Relaxed point defects in LiSbGe3Te5 (P1)

Each is one defect in a periodic cell, named by the atoms that it adds and removes. Nearby atoms may have rearranged, and its site needn't be the most stable one. Unless it was free, the lattice is the bulk crystal's, which may come from another functional.

One interstitial Sb atom (Ge15Li5Sb6Te25, charge +3), loosely relaxed in r2SCAN:
51
Lattice="5.7385 -7.1073 6.7696 9.1668 0.2536 -6.7568 6.2249 6.9817 6.6339" pbc="T T T"
Te 9.028 -1.325 -3.925
Sb 9.304 1.878 -2.895
Te 12.165 1.513 -2.648
Ge 9.115 -2.422 -1.337
Ge 12.47 4.703 -1.254
Te 11.962 -2.653 -1.229
Te 8.936 -0.026 0.023
Te 15.023 0.128 0.023
Li 6.015 0.345 -0.018
Te 2.994 -0.023 0.094
Li 11.86 0.37 0.075
Te 12.118 2.96 1.223
Te 14.929 -4.039 1.303
Te 6.063 2.908 1.274
Ge 9.256 3.159 1.339
Te 8.878 -4.119 1.374
Ge 12.047 -3.916 1.392
Ge 15.224 3.175 1.391
Ge 8.865 -1.327 2.414
Te 12.037 -1.452 2.648
Ge 2.98 -1.112 2.672
Ge 15.033 -1.095 2.656
Te 9.183 5.582 2.694
Ge 12.359 5.938 2.67
Te 5.924 -1.523 2.788
Te 9.034 1.543 3.898
Te 15.115 1.487 3.944
Sb 6.132 1.696 3.917
Sb 12.272 1.806 3.908
Sb 9.002 -5.403 3.981
Te 11.866 -5.619 4.099
Sb 18.345 1.776 4.085
Li 10.383 -0.716 4.643
Ge 9.31 4.487 5.312
Te 14.993 -2.697 5.395
Ge 5.984 -2.592 5.378
Ge 12.242 -2.639 5.405
Te 6.073 4.2 5.424
Te 12.141 4.267 5.38
Te 8.805 -2.924 5.493
Li 15.241 0.267 6.66
Li 5.807 -6.858 6.791
Te 12.116 -0.118 6.838
Te 18.119 -0.009 6.817
Sb 8.867 0.156 6.978
Ge 8.92 -4.119 8.098
Te 9 2.807 8.133
Ge 12.209 2.942 8.103
Ge 12.003 -1.34 9.438
Te 8.826 -1.569 9.486
Te 12.024 1.29 10.706

One interstitial Sb atom (Ge15Li5Sb6Te25, charge +5), relaxed in r2SCAN:
51
Lattice="5.7385 -7.1073 6.7696 9.1668 0.2536 -6.7568 6.2249 6.9817 6.6339" pbc="T T T"
Te 9.134 -1.306 -3.98
Te 12.283 1.428 -2.682
Sb 9.37 1.74 -2.744
Ge 12.444 4.605 -1.368
Te 12.047 -2.75 -1.29
Ge 9.191 -2.54 -1.289
Li 6.061 0.244 -0.098
Li 11.879 0.178 -0.086
Te 8.992 -0.115 0.037
Te 3.071 -0.11 0.054
Ge 15.942 3.741 0.99
Te 8.993 -4.207 1.301
Te 12.091 2.709 1.304
Te 6.114 2.795 1.293
Te 15.016 -4.163 1.358
Ge 12.038 -4.014 1.377
Ge 14.557 1.854 1.516
Ge 8.956 2.848 1.513
Ge 12.36 5.873 2.481
Ge 9.026 -1.298 2.608
Te 11.971 -1.553 2.728
Ge 3.08 -1.265 2.675
Te 9.243 5.429 2.664
Te 6.012 -1.63 2.764
Sb 15.147 -1.496 2.756
Sb 6.16 1.539 3.886
Sb 18.344 1.752 3.868
Te 11.948 -5.736 3.988
Sb 9.078 -5.455 3.98
Te 9.095 1.259 3.979
Te 15.121 1.344 4.038
Sb 12.081 1.592 4.018
Ge 6.034 -3.063 5.128
Ge 12.08 -2.605 5.312
Te 6.213 4.188 5.262
Te 12.228 4.169 5.32
Ge 9.407 4.482 5.324
Te 8.913 -2.982 5.475
Te 14.977 -2.922 5.52
Li 5.828 -6.983 6.672
Te 12.074 -0.202 6.729
Te 18.1 -0.07 6.676
Li 9.117 0.058 6.746
Te 6.126 -0.408 6.787
Li 15.165 0.036 6.964
Te 9.282 2.719 7.884
Ge 12.389 2.963 7.925
Ge 8.882 -4.219 8.138
Ge 12.122 -1.312 9.252
Te 9.018 -1.768 9.528
Te 12.07 1.238 10.686

One interstitial Sb atom (Ge15Li5Sb6Te25, charge -1), loosely relaxed in r2SCAN:
51
Lattice="5.7385 -7.1073 6.7696 9.1668 0.2536 -6.7568 6.2249 6.9817 6.6339" pbc="T T T"
Te 9.084 -1.38 -3.916
Sb 9.258 1.722 -2.83
Te 12.189 1.455 -2.679
Te 11.996 -2.713 -1.266
Ge 9.188 -2.434 -1.294
Ge 12.518 4.518 -1.19
Te 3.052 -0.149 0.036
Li 12.027 0.239 -0.016
Li 6.092 0.353 -0.03
Te 9.035 -0.049 0.107
Te 14.916 -0.025 0.083
Te 14.849 -4.246 1.277
Te 6.013 2.877 1.305
Te 12.178 2.864 1.288
Ge 9.2 3.063 1.349
Ge 15.281 3.193 1.313
Te 8.86 -4.145 1.36
Ge 11.988 -3.916 1.396
Ge 12.367 5.86 2.577
Ge 2.959 -1.31 2.659
Ge 8.997 -1.233 2.703
Ge 14.899 -1.114 2.685
Te 9.416 5.521 2.678
Te 5.904 -1.544 2.798
Te 11.884 -1.479 2.797
Sb 17.476 -2.013 3.045
Sb 18.391 1.72 3.608
Te 15.186 1.401 3.914
Sb 6.117 1.597 3.872
Sb 12.26 1.684 3.903
Sb 8.973 -5.349 3.983
Te 9.064 1.346 3.95
Te 11.918 -5.661 4.06
Ge 9.411 4.5 5.246
Te 14.846 -2.88 5.419
Ge 5.953 -2.663 5.403
Te 6.128 4.153 5.388
Te 12.225 4.19 5.402
Te 8.795 -2.907 5.495
Ge 12.097 -2.502 5.453
Li 8.198 0.825 6.442
Li 15.488 0.357 6.582
Li 5.824 -6.977 6.681
Te 12.751 -0.093 6.707
Te 18.207 -0.122 6.764
Te 9.053 3.018 7.945
Ge 8.728 -4.367 8.133
Ge 12.2 2.971 8.064
Te 9.672 -0.536 8.235
Ge 12.2 -1.172 9.217
Te 12.136 1.285 10.712

One interstitial Sb atom (Ge15Li5Sb6Te25, charge -3), loosely relaxed in r2SCAN:
51
Lattice="5.7385 -7.1073 6.7696 9.1668 0.2536 -6.7568 6.2249 6.9817 6.6339" pbc="T T T"
Te 9.017 -1.371 -4.077
Sb 9.248 1.794 -2.921
Te 12.198 1.422 -2.808
Te 11.815 -2.911 -1.715
Ge 9.044 -2.581 -1.469
Ge 12.373 4.621 -1.428
Li 11.262 1.092 -0.293
Li 6.081 0.202 -0.053
Te 2.962 -0.108 -0.027
Te 8.952 -0.224 0.09
Sb 13.077 -0.789 0.38
Te 15.069 -4.146 1.239
Ge 12.324 -3.282 1.151
Te 12.292 3.016 1.243
Ge 9.265 3.112 1.236
Ge 15.353 3.071 1.242
Te 8.927 -4.161 1.348
Te 6.217 2.707 1.35
Ge 15.137 -0.869 2.223
Ge 12.337 5.869 2.53
Ge 2.962 -1.433 2.557
Te 9.275 5.544 2.59
Ge 9.031 -1.248 2.705
Te 5.871 -1.567 2.837
Te 11.83 -1.464 3.259
Sb 18.29 1.581 3.599
Te 9.121 1.42 3.829
Sb 12.22 1.677 3.809
Te 15.145 1.421 3.908
Sb 9.027 -5.408 4.035
Sb 6.116 1.529 3.973
Te 11.933 -5.739 4.133
Ge 9.322 4.493 5.204
Te 15.045 -2.811 5.311
Te 12.162 4.233 5.331
Te 6.163 4.073 5.409
Te 9.016 -2.976 5.543
Ge 11.925 -2.721 5.642
Ge 5.904 -2.232 5.633
Li 9.773 0.501 6.341
Li 15.224 0.262 6.61
Li 5.737 -6.94 6.748
Te 7.185 -0.057 6.718
Te 18.105 -0.049 6.669
Te 12.266 -0.257 6.887
Te 9.163 2.796 7.862
Ge 12.322 2.939 8.123
Ge 8.999 -4.215 8.166
Te 9.09 -1.804 9.49
Ge 12.023 -1.363 9.45
Te 12.075 1.25 10.659

One interstitial Sb atom (Ge15Li5Sb6Te25, charge -2, atomic moments summing to 0.5 μB), loosely relaxed in r2SCAN:
51
Lattice="5.7385 -7.1073 6.7696 9.1668 0.2536 -6.7568 6.2249 6.9817 6.6339" pbc="T T T"
Te 9.05 -1.378 -4.028
Sb 9.264 1.745 -2.959
Te 12.219 1.471 -2.863
Te 11.963 -2.856 -1.627
Ge 9.122 -2.49 -1.438
Ge 12.502 4.646 -1.417
Li 11.363 1.101 -0.308
Li 6.085 0.252 -0.132
Te 2.994 -0.085 -0.007
Te 8.981 -0.114 0.04
Sb 12.876 -0.806 0.924
Ge 12.343 -3.493 1.058
Te 15.123 -4.177 1.191
Te 8.932 -4.128 1.264
Te 6.232 2.747 1.297
Te 12.299 3.002 1.349
Ge 9.248 3.093 1.344
Ge 15.288 3.082 1.324
Ge 15.185 -1.001 2.325
Ge 2.971 -1.35 2.508
Ge 12.333 5.91 2.519
Te 9.313 5.546 2.635
Te 5.852 -1.577 2.713
Ge 8.862 -1.131 2.67
Te 11.553 -1.345 3.33
Sb 18.238 1.627 3.631
Sb 9.019 -5.383 3.864
Te 15.241 1.382 3.865
Te 9.11 1.472 3.906
Sb 6.169 1.579 3.981
Sb 12.163 1.688 3.965
Te 11.922 -5.682 4.062
Te 15.003 -2.823 5.346
Ge 6.144 -2.633 5.323
Ge 9.396 4.519 5.257
Te 8.899 -2.938 5.422
Te 6.15 4.097 5.432
Te 12.201 4.311 5.377
Ge 12.232 -2.75 5.68
Li 9.522 0.236 6.484
Li 5.798 -6.918 6.648
Te 6.766 -0.175 6.603
Li 15.26 0.285 6.597
Te 18.165 -0.046 6.695
Te 12.241 -0.227 6.869
Te 9.131 2.71 7.837
Ge 12.252 2.929 8.014
Ge 9 -4.186 8.161
Ge 12.039 -1.329 9.443
Te 9.146 -1.762 9.462
Te 12.115 1.255 10.638

One interstitial Te atom (Ge15Li5Sb5Te26, charge +2), relaxed in r2SCAN:
51
Lattice="5.7385 -7.1073 6.7696 9.1668 0.2536 -6.7568 6.2249 6.9817 6.6339" pbc="T T T"
Te 9.088 -1.235 -4.027
Sb 9.376 1.756 -2.964
Te 12.249 1.584 -2.781
Ge 12.519 4.391 -1.71
Ge 9.219 -2.43 -1.378
Te 12.033 -2.706 -1.347
Li 6.202 0.266 -0.065
Li 12.171 0.405 -0.104
Te 3.146 -0.081 0.023
Te 9.125 -0.016 -0.004
Te 6.146 2.859 1.187
Te 12.123 2.969 1.19
Ge 15.417 3.378 1.206
Te 8.955 -4.08 1.298
Te 14.967 -4.037 1.258
Ge 9.302 3.004 1.345
Ge 12.095 -4 1.371
Ge 15.163 -1.173 2.371
Ge 3.119 -1.288 2.578
Ge 9.159 -1.15 2.555
Te 9.257 5.518 2.629
Te 5.981 -1.527 2.712
Te 12.048 -1.428 2.679
Ge 12.363 5.914 2.697
Te 15.173 1.686 3.51
Sb 18.386 1.842 3.707
Sb 6.287 1.64 3.762
Sb 12.281 1.756 3.793
Sb 9.048 -5.322 3.923
Te 9.133 1.355 3.938
Te 11.905 -5.604 4.065
Ge 6.047 -2.613 5.288
Ge 11.998 -2.505 5.272
Te 6.144 4.147 5.26
Ge 9.4 4.526 5.254
Te 8.9 -2.841 5.399
Te 12.222 4.24 5.363
Te 14.818 -2.947 5.458
Te 16.14 -0.239 5.623
Li 6.113 -6.857 6.558
Te 5.949 -0.218 6.647
Li 8.921 0.198 6.601
Te 11.822 -0.123 6.672
Te 18.579 -0.01 6.977
Li 14.341 0.364 7.524
Te 9.065 2.829 7.88
Ge 9.055 -4.14 7.97
Ge 12.309 2.984 8.009
Ge 11.969 -1.321 9.228
Te 8.962 -1.709 9.303
Te 12.064 1.245 10.569

One interstitial Te atom (Ge15Li5Sb5Te26, charge +4), relaxed in r2SCAN:
51
Lattice="5.7385 -7.1073 6.7696 9.1668 0.2536 -6.7568 6.2249 6.9817 6.6339" pbc="T T T"
Te 9.033 0.211 -6.567
Te 8.962 -1.468 -3.976
Te 12.22 1.496 -2.859
Sb 9.367 1.664 -2.647
Ge 12.406 4.541 -1.507
Te 11.991 -2.732 -1.339
Ge 9.231 -2.459 -1.266
Te 15.132 0.011 -0.052
Li 6.317 0.22 -0.121
Te 9.167 -0.076 0.011
Li 12.215 0.283 -0.027
Te 3.013 -0.269 0.053
Te 8.826 -4.236 1.125
Te 12.15 2.87 1.194
Ge 15.311 3.035 1.183
Te 6.097 2.725 1.254
Ge 9.301 3.038 1.29
Te 14.807 -4.098 1.445
Ge 11.94 -4.016 1.367
Ge 15.189 -1.146 2.506
Ge 12.264 5.776 2.516
Te 5.895 -1.582 2.628
Ge 3.012 -1.453 2.642
Te 9.193 5.488 2.608
Te 11.986 -1.548 2.71
Ge 9.139 -1.274 2.653
Sb 9.058 -5.399 3.76
Sb 12.268 1.679 3.789
Sb 18.279 1.753 3.789
Te 11.875 -5.727 3.922
Te 15.141 1.27 3.91
Sb 6.27 1.502 3.869
Te 9.105 1.217 3.981
Te 8.935 -2.844 5.233
Ge 6.056 -2.584 5.219
Te 12.122 4.217 5.249
Ge 9.268 4.34 5.179
Ge 12.09 -2.648 5.317
Te 6.088 4.029 5.316
Te 14.949 -2.866 5.417
Li 7.398 -4.937 6.142
Li 9.051 0.082 6.646
Li 14.807 0.185 6.575
Te 11.957 -0.262 6.681
Te 17.984 -0.103 6.661
Te 9.024 2.69 7.932
Ge 12.175 2.965 7.937
Ge 9.06 -4.222 8.266
Ge 12.02 -1.44 9.208
Te 8.904 -1.722 9.443
Te 12.034 1.22 10.453

One interstitial Te atom (Ge15Li5Sb5Te26, charge -2), loosely relaxed in r2SCAN:
51
Lattice="5.7385 -7.1073 6.7696 9.1668 0.2536 -6.7568 6.2249 6.9817 6.6339" pbc="T T T"
Te 9.012 -1.371 -4.076
Sb 9.25 1.813 -2.922
Te 12.167 1.428 -2.817
Te 11.815 -2.931 -1.737
Ge 9.056 -2.567 -1.473
Ge 12.415 4.615 -1.398
Li 11.292 1.03 -0.293
Li 6.07 0.217 -0.088
Te 2.962 -0.093 -0.031
Te 8.947 -0.212 0.085
Te 13.112 -0.802 0.379
Te 15.009 -4.124 1.241
Ge 12.272 -3.287 1.163
Ge 15.36 3.086 1.241
Te 8.911 -4.159 1.328
Te 12.244 2.993 1.258
Ge 9.273 3.101 1.265
Te 6.157 2.686 1.357
Ge 15.243 -0.935 2.285
Ge 12.348 5.889 2.522
Ge 2.958 -1.399 2.553
Te 9.262 5.54 2.61
Ge 9.025 -1.249 2.711
Te 5.869 -1.547 2.832
Te 11.821 -1.465 3.297
Sb 18.302 1.595 3.58
Te 9.091 1.401 3.837
Sb 12.243 1.67 3.822
Te 15.14 1.4 3.914
Sb 9.026 -5.403 3.996
Sb 6.135 1.537 3.963
Te 11.913 -5.723 4.097
Ge 9.34 4.508 5.218
Te 14.992 -2.813 5.336
Te 12.156 4.24 5.336
Te 6.129 4.077 5.411
Te 8.978 -2.996 5.509
Ge 6.017 -2.296 5.592
Ge 11.998 -2.694 5.659
Li 9.774 0.497 6.355
Li 15.236 0.266 6.61
Li 5.735 -6.908 6.726
Te 7.201 -0.094 6.743
Te 18.112 -0.049 6.676
Te 12.279 -0.23 6.892
Te 9.136 2.801 7.845
Ge 9.001 -4.211 8.145
Ge 12.31 2.972 8.089
Ge 12.059 -1.334 9.449
Te 9.061 -1.82 9.524
Te 12.058 1.252 10.657

One interstitial Te atom (Ge15Li5Sb5Te26, charge -4), relaxed in r2SCAN:
51
Lattice="5.7385 -7.1073 6.7696 9.1668 0.2536 -6.7568 6.2249 6.9817 6.6339" pbc="T T T"
Te 9.155 -1.266 -4.012
Sb 9.237 1.785 -2.697
Te 12.244 1.457 -2.432
Ge 12.462 4.769 -1.503
Ge 9.174 -2.486 -1.253
Te 12.048 -2.682 -1.215
Te 2.164 -0.131 -0.617
Li 6.699 -0.038 -0.633
Li 12.33 0.277 0.126
Te 9.234 -0.069 0.163
Li 14.526 -6.718 0.308
Te 4.667 0.349 1.063
Te 8.827 -4.063 1.235
Te 12.261 3.03 1.193
Ge 9.365 3.183 1.244
Te 6.376 3.346 1.168
Ge 15.356 3.258 1.217
Ge 12.161 -3.903 1.422
Te 15.031 -4.138 1.479
Te 9.272 5.691 2.422
Te 12.178 -1.336 2.636
Ge 12.381 5.894 2.594
Ge 9.237 -1.222 2.715
Ge 15.205 -0.967 2.656
Ge 3.285 -1.199 2.951
Te 6.223 -1.764 3.199
Sb 6.012 1.223 3.585
Sb 18.261 1.826 3.708
Sb 12.136 1.811 3.82
Sb 8.873 -5.427 3.947
Te 9.114 1.373 3.853
Te 15.182 1.536 3.913
Te 11.887 -5.539 4.046
Ge 9.058 4.457 4.959
Te 6.054 4.015 5.281
Te 12.019 4.366 5.251
Te 15.012 -2.717 5.431
Ge 12.157 -2.408 5.45
Te 9.005 -2.983 5.654
Ge 6.161 -2.769 5.749
Li 9.039 0.307 6.538
Li 15.082 0.38 6.571
Te 11.969 0.062 6.716
Te 18.021 0.066 6.676
Te 6.11 -0.211 6.839
Te 9.041 2.846 7.82
Ge 12.192 2.914 8.094
Ge 9.307 -4.134 8.169
Ge 11.992 -1.282 9.288
Te 8.99 -1.434 9.458
Te 12.037 1.488 10.516

One interstitial Te atom (Ge15Li5Sb5Te26, charge +3, atomic moments summing to 0.6 μB), relaxed in r2SCAN:
51
Lattice="5.7385 -7.1073 6.7696 9.1668 0.2536 -6.7568 6.2249 6.9817 6.6339" pbc="T T T"
Te 8.973 -1.453 -4.01
Te 12.218 1.482 -2.867
Sb 9.364 1.76 -2.748
Ge 12.415 4.52 -1.511
Te 11.987 -2.722 -1.351
Ge 9.215 -2.501 -1.271
Li 6.315 0.2 -0.13
Te 3.001 -0.279 0.028
Te 9.164 -0.09 0.001
Te 15.12 0.012 -0.035
Li 12.196 0.276 -0.043
Te 15.262 7.065 -0.016
Te 8.837 -4.242 1.143
Te 6.09 2.696 1.225
Te 12.146 2.858 1.194
Ge 15.323 3.018 1.2
Ge 9.301 3.015 1.289
Ge 12.032 -3.956 1.39
Te 14.858 -3.871 1.492
Ge 12.286 5.784 2.518
Te 5.897 -1.608 2.629
Ge 3.013 -1.449 2.639
Ge 9.128 -1.267 2.617
Ge 15.163 -1.139 2.552
Te 9.191 5.471 2.606
Te 11.988 -1.506 2.741
Sb 9.052 -5.412 3.779
Sb 6.26 1.455 3.839
Sb 12.283 1.699 3.8
Sb 18.269 1.747 3.793
Te 11.88 -5.715 3.913
Te 15.144 1.397 3.946
Te 9.1 1.2 3.969
Ge 9.27 4.332 5.177
Te 8.909 -2.873 5.268
Ge 6.044 -2.572 5.251
Ge 12.092 -2.627 5.34
Te 6.107 3.951 5.276
Te 12.128 4.236 5.268
Te 14.959 -2.821 5.449
Li 7.304 -4.977 6.191
Te 18.02 -0.121 6.649
Li 9.039 0.078 6.637
Li 14.806 0.197 6.56
Te 11.947 -0.255 6.71
Te 9.021 2.666 7.933
Ge 12.194 2.949 7.933
Ge 9.055 -4.217 8.245
Ge 12.017 -1.464 9.221
Te 8.901 -1.726 9.446
Te 12.023 1.175 10.479

One interstitial Te atom (Ge15Li5Sb5Te26, charge +1, atomic moments summing to 0.6 μB), loosely relaxed in r2SCAN:
51
Lattice="5.7385 -7.1073 6.7696 9.1668 0.2536 -6.7568 6.2249 6.9817 6.6339" pbc="T T T"
Te 9.088 -1.468 -3.796
Sb 9.311 1.798 -2.934
Te 12.187 1.515 -2.824
Ge 12.285 4.464 -1.893
Te 12.008 -2.811 -1.284
Ge 9.204 -2.527 -1.23
Te 15.087 0.096 -0.115
Li 12.153 0.436 -0.14
Te 9.097 -0.048 0.002
Li 6.19 0.229 0.039
Te 3.189 -0.148 0.075
Te 12.097 3.02 1.12
Te 6.116 2.889 1.164
Ge 9.269 3.104 1.227
Ge 15.275 3.21 1.24
Te 8.894 -4.184 1.333
Te 14.995 -3.951 1.279
Ge 12.153 -4.008 1.382
Ge 15.108 -1.09 2.415
Te 11.989 -1.4 2.631
Ge 3.094 -1.333 2.608
Ge 9.11 -1.112 2.564
Te 9.2 5.574 2.576
Te 5.937 -1.571 2.723
Ge 12.48 5.858 2.828
Sb 18.258 1.78 3.641
Te 15.104 1.582 3.665
Sb 12.209 1.716 3.719
Sb 6.184 1.78 3.793
Sb 9.009 -5.392 3.94
Te 9.066 1.415 3.874
Te 11.863 -5.668 4.213
Ge 12.035 -2.468 5.224
Te 5.949 4.314 5.197
Ge 9.317 4.47 5.247
Te 14.848 -2.845 5.301
Ge 6.04 -2.571 5.326
Te 8.884 -2.858 5.355
Te 12.14 4.168 5.369
Te 16.986 -0.182 5.853
Li 6.322 -6.688 6.48
Li 8.959 0.251 6.527
Te 11.879 -0.076 6.614
Li 14.56 0.234 7.102
Te 19.185 0.099 7.358
Te 8.948 2.854 7.802
Ge 9.024 -4.122 7.899
Ge 12.273 2.905 8.031
Te 8.859 -1.663 9.154
Ge 12.021 -1.313 9.257
Te 11.984 1.249 10.577

One interstitial Te atom (Ge15Li5Sb5Te26, charge -1, atomic moments summing to 0.6 μB), loosely relaxed in r2SCAN:
51
Lattice="5.7385 -7.1073 6.7696 9.1668 0.2536 -6.7568 6.2249 6.9817 6.6339" pbc="T T T"
Te 9.036 -1.368 -4.055
Te 12.188 1.437 -2.855
Sb 9.251 1.761 -2.93
Te 11.893 -2.867 -1.685
Ge 9.104 -2.531 -1.462
Ge 12.479 4.658 -1.414
Li 11.293 1.092 -0.321
Li 6.065 0.229 -0.086
Te 8.934 -0.175 0.05
Te 2.981 -0.097 -0.025
Te 12.92 -0.773 0.691
Te 15.003 -4.127 1.248
Ge 12.234 -3.413 1.177
Te 8.911 -4.144 1.292
Te 6.16 2.735 1.308
Te 12.247 3.023 1.277
Ge 9.29 3.095 1.325
Ge 15.339 3.107 1.266
Ge 15.24 -0.986 2.312
Ge 2.979 -1.387 2.527
Ge 12.351 5.908 2.508
Te 9.273 5.546 2.63
Ge 8.959 -1.247 2.67
Te 5.889 -1.567 2.782
Te 11.735 -1.538 3.328
Sb 18.318 1.656 3.604
Sb 12.268 1.678 3.842
Sb 9.018 -5.391 3.932
Te 9.08 1.38 3.861
Te 15.157 1.389 3.898
Sb 6.167 1.564 3.945
Te 11.906 -5.718 4.104
Ge 9.362 4.504 5.232
Te 12.183 4.235 5.32
Te 8.88 -2.95 5.446
Te 15.016 -2.83 5.364
Te 6.146 4.097 5.394
Ge 6.126 -2.501 5.473
Ge 12.236 -2.671 5.734
Li 9.65 0.332 6.41
Li 15.259 0.281 6.611
Li 5.764 -6.894 6.708
Te 6.974 -0.129 6.682
Te 18.141 -0.028 6.686
Te 12.282 -0.186 6.88
Te 9.111 2.741 7.83
Ge 12.291 2.972 8.031
Ge 8.991 -4.179 8.145
Ge 12.064 -1.311 9.433
Te 9.066 -1.769 9.484
Te 12.068 1.259 10.664

Li in place of one Ge atom (Ge14Li6Sb5Te25, charge -1), relaxed in r2SCAN:
50
Lattice="5.7385 -7.1073 6.7696 9.1668 0.2536 -6.7568 6.2249 6.9817 6.6339" pbc="T T T"
Te 9.048 -1.335 -4.018
Te 12.205 1.551 -2.855
Sb 9.311 1.825 -2.852
Ge 12.431 4.717 -1.475
Ge 9.204 -2.398 -1.378
Te 12.01 -2.626 -1.324
Li 12.229 0.41 -0.191
Li 6.119 0.344 -0.069
Te 9.06 -0.002 0.006
Te 15.186 0.054 0.012
Te 3.072 -0.089 0.054
Te 12.178 2.948 1.211
Te 8.861 -4.127 1.29
Te 14.942 -4.08 1.299
Ge 12.083 -3.898 1.324
Te 6.169 2.878 1.255
Ge 9.172 3.064 1.293
Ge 15.304 3.166 1.279
Ge 12.343 5.897 2.51
Ge 3.017 -1.26 2.64
Ge 9.082 -1.194 2.579
Ge 15.212 -1.066 2.599
Te 9.217 5.546 2.644
Te 11.996 -1.445 2.722
Te 5.945 -1.524 2.755
Sb 6.259 1.691 3.839
Sb 18.333 1.742 3.82
Sb 12.287 1.756 3.803
Sb 9.004 -5.287 3.922
Te 11.885 -5.636 4.003
Te 9.112 1.352 3.979
Te 15.176 1.444 3.953
Ge 12.106 -2.512 5.34
Te 12.153 4.243 5.344
Ge 9.33 4.49 5.261
Te 8.908 -2.859 5.449
Te 14.946 -2.772 5.413
Ge 6.116 -2.599 5.368
Te 6.104 4.177 5.382
Li 15.142 0.29 6.626
Li 5.859 -6.864 6.73
Te 12.049 -0.113 6.736
Te 18.095 -0.014 6.72
Li 9.091 0.201 6.654
Te 9.042 2.734 7.983
Ge 12.203 2.995 8.031
Li 8.955 -4.168 8.088
Ge 12.025 -1.281 9.304
Te 8.91 -1.594 9.476
Te 12.065 1.242 10.665

Li in place of one Sb atom (Ge15Li6Sb4Te25, charge -2), relaxed in r2SCAN:
50
Lattice="5.7385 -7.1073 6.7696 9.1668 0.2536 -6.7568 6.2249 6.9817 6.6339" pbc="T T T"
Te 9.042 -1.337 -3.998
Sb 9.43 1.869 -2.876
Te 12.316 1.533 -2.806
Ge 9.157 -2.409 -1.39
Ge 12.528 4.696 -1.419
Te 12.015 -2.657 -1.332
Li 12.256 0.354 -0.106
Te 3.079 -0.074 0.028
Te 9.08 0.009 -0.028
Li 6.137 0.398 -0.031
Te 14.947 -4.122 1.233
Te 12.168 2.9 1.22
Ge 15.319 3.219 1.224
Te 8.87 -4.167 1.28
Ge 12.11 -3.913 1.321
Te 6.097 2.906 1.305
Ge 9.29 3.037 1.354
Ge 15.157 -1.061 2.523
Ge 12.365 5.914 2.527
Ge 3.081 -1.224 2.61
Ge 9.158 -1.072 2.588
Te 5.944 -1.467 2.713
Te 12.023 -1.424 2.665
Te 9.219 5.533 2.662
Sb 18.36 1.8 3.79
Sb 9.031 -5.342 3.886
Te 9.019 1.389 3.869
Te 15.129 1.42 3.909
Sb 12.202 1.669 3.854
Li 6.223 1.803 3.91
Te 11.922 -5.638 4.007
Ge 6.072 -2.592 5.334
Te 12.168 4.22 5.336
Ge 9.321 4.495 5.284
Te 8.914 -2.829 5.376
Te 14.967 -2.773 5.404
Ge 12.119 -2.612 5.391
Te 6.123 4.212 5.404
Li 9.116 0.246 6.548
Li 5.811 -7.041 6.643
Li 15.112 0.291 6.57
Te 6.098 -0.181 6.697
Te 12.05 -0.169 6.746
Te 18.049 -0.01 6.724
Te 9.051 2.75 7.932
Ge 12.213 3.004 8.043
Ge 9.093 -4.051 8.06
Ge 12.019 -1.387 9.31
Te 8.936 -1.596 9.463
Te 12.049 1.254 10.627

Li in place of one Te atom (Ge15Li6Sb5Te24, charge +1), relaxed in r2SCAN:
50
Lattice="5.7385 -7.1073 6.7696 9.1668 0.2536 -6.7568 6.2249 6.9817 6.6339" pbc="T T T"
Te 9.074 -1.372 -3.986
Te 12.311 1.547 -2.778
Sb 9.404 1.835 -2.758
Ge 12.479 4.687 -1.471
Ge 9.157 -2.408 -1.362
Te 11.996 -2.696 -1.229
Li 6.194 -0.214 -0.156
Li 12.3 0.429 -0.116
Te 3.105 -0.083 0.07
Te 9.087 -0.008 0.054
Li 5.583 2.81 0.327
Te 12.179 2.954 1.22
Te 8.934 -4.169 1.327
Te 14.995 -4.098 1.309
Ge 9.371 3.108 1.309
Ge 15.387 3.145 1.251
Ge 11.93 -3.937 1.403
Ge 15.168 -1.08 2.537
Ge 3.038 -1.223 2.638
Ge 12.408 5.876 2.562
Ge 9.026 -1.153 2.667
Te 9.265 5.571 2.687
Te 11.99 -1.49 2.804
Te 5.963 -1.426 2.789
Sb 6.183 1.879 3.324
Sb 18.335 1.82 3.847
Te 8.972 1.363 3.925
Te 15.145 1.457 3.893
Sb 12.243 1.688 3.861
Sb 9.033 -5.352 3.953
Te 11.94 -5.674 4.173
Te 6.143 4.081 5.228
Ge 9.316 4.499 5.291
Te 15.085 -2.731 5.415
Ge 6.09 -2.556 5.411
Ge 12.265 -2.396 5.365
Te 12.166 4.173 5.367
Te 8.906 -2.853 5.464
Li 9.096 0.231 6.61
Li 15.192 0.305 6.593
Li 5.827 -6.892 6.711
Te 12.111 -0.039 6.697
Te 18.167 -0.045 6.733
Te 6.073 -0.186 6.785
Te 9.108 2.754 7.984
Ge 12.226 3.089 8.107
Ge 8.591 -4.111 8.213
Ge 12.093 -1.282 9.344
Te 8.885 -1.631 9.433
Te 12.087 1.211 10.64
